Relaxed structures: Hf2Ti3Rh

One point defect at a time was put into Hf2Ti3Rh: Hf-on-Ti antisite; Rh vacancy; Hf vacancy. The perfect cell has 24 atoms. Its lattice was held, and the atoms relaxed.

A neutral Hf-on-Ti antisite in Hf2Ti3Rh (R-3m), 24-atom cell, relaxed in r2SCAN:
{"group": "C2/m", "cell": {"a": 10.318, "b": 11.089, "c": 7.574, "beta": 96.06}, "sites": [["Hf", "2b", 0, 0.5, 0], ["Hf", "4i", 0.125, 0, 0.3769], ["Hf", "4i", 0.1263, 0.5, 0.3792], ["Hf", "8j", 0.1242, 0.248, 0.1249], ["Rh", "4h", 0, 0.2482, 0.5], ["Rh", "4i", 0.2458, 0, 0.0032], ["Ti", "2a", 0, 0, 0], ["Ti", "4f", 0.25, 0.25, 0.5], ["Ti", "8j", 0.1257, 0.1247, 0.7496], ["Ti", "8j", 0.1264, 0.3738, 0.7443]]}

A neutral Hf-on-Ti antisite in Hf2Ti3Rh (R-3m), 24-atom cell, relaxed in PBEsol:
{"group": "C2/m", "cell": {"a": 10.23, "b": 10.96, "c": 7.497, "beta": 95.79}, "sites": [["Hf", "2b", 0, 0.5, 0], ["Hf", "4i", 0.1246, 0, 0.3766], ["Hf", "4i", 0.1261, 0.5, 0.3789], ["Hf", "8j", 0.1245, 0.2481, 0.1254], ["Rh", "4h", 0, 0.2484, 0.5], ["Rh", "4i", 0.2456, 0, 0.003], ["Ti", "2a", 0, 0, 0], ["Ti", "4f", 0.25, 0.25, 0.5], ["Ti", "8j", 0.1255, 0.1249, 0.7496], ["Ti", "8j", 0.1268, 0.3739, 0.7444]]}

A neutral Rh vacancy in Hf2Ti3Rh (R-3m), 24-atom cell, relaxed in r2SCAN:
{"group": "R-3m", "cell": {"a": 11.089, "c": 12.138}, "sites": [["Hf", "6c", 0, 0, 0.3653], ["Hf", "18h", 0.0213, 0.5106, 0.3819], ["Rh", "9e", 0, 0.5, 0], ["Ti", "18g", 0, 0.2475, 0.5], ["Ti", "18h", 0.0807, 0.1615, 0.1229]]}

A neutral Rh vacancy in Hf2Ti3Rh (R-3m), 24-atom cell, relaxed in PBEsol:
{"group": "R-3m", "cell": {"a": 10.96, "c": 12.058}, "sites": [["Hf", "6c", 0, 0, 0.3659], ["Hf", "18h", 0.0207, 0.5103, 0.3813], ["Rh", "9e", 0, 0.5, 0], ["Ti", "18g", 0, 0.2483, 0.5], ["Ti", "18h", 0.0806, 0.1611, 0.1236]]}

A neutral Hf vacancy in Hf2Ti3Rh (R-3m), 24-atom cell, relaxed in r2SCAN:
{"group": "R3m", "cell": {"a": 11.089, "c": 12.138}, "sites": [["Hf", "3a", 0, 0, 0.3741], ["Hf", "9b", 0.1675, 0.3351, 0.9575], ["Hf", "9b", 0.1709, 0.3418, 0.709], ["Rh", "3a", 0, 0, 0.9958], ["Rh", "9b", 0.0101, 0.505, 0.0009], ["Ti", "9b", 0.082, 0.1639, 0.1649], ["Ti", "9b", 0.1691, 0.0846, 0.8308], ["Ti", "18c", 0.076, 0.4075, 0.1694]]}

A neutral Hf vacancy in Hf2Ti3Rh (R-3m), 24-atom cell, relaxed in PBEsol:
{"group": "R3m", "cell": {"a": 10.96, "c": 12.058}, "sites": [["Hf", "3a", 0, 0, 0.3731], ["Hf", "9b", 0.1674, 0.3348, 0.9575], ["Hf", "9b", 0.1708, 0.3417, 0.7089], ["Rh", "3a", 0, 0, 0.9957], ["Rh", "9b", 0.0105, 0.5053, 0.0011], ["Ti", "9b", 0.0822, 0.1643, 0.1648], ["Ti", "9b", 0.1685, 0.0842, 0.8295], ["Ti", "18c", 0.0781, 0.4101, 0.1702]]}
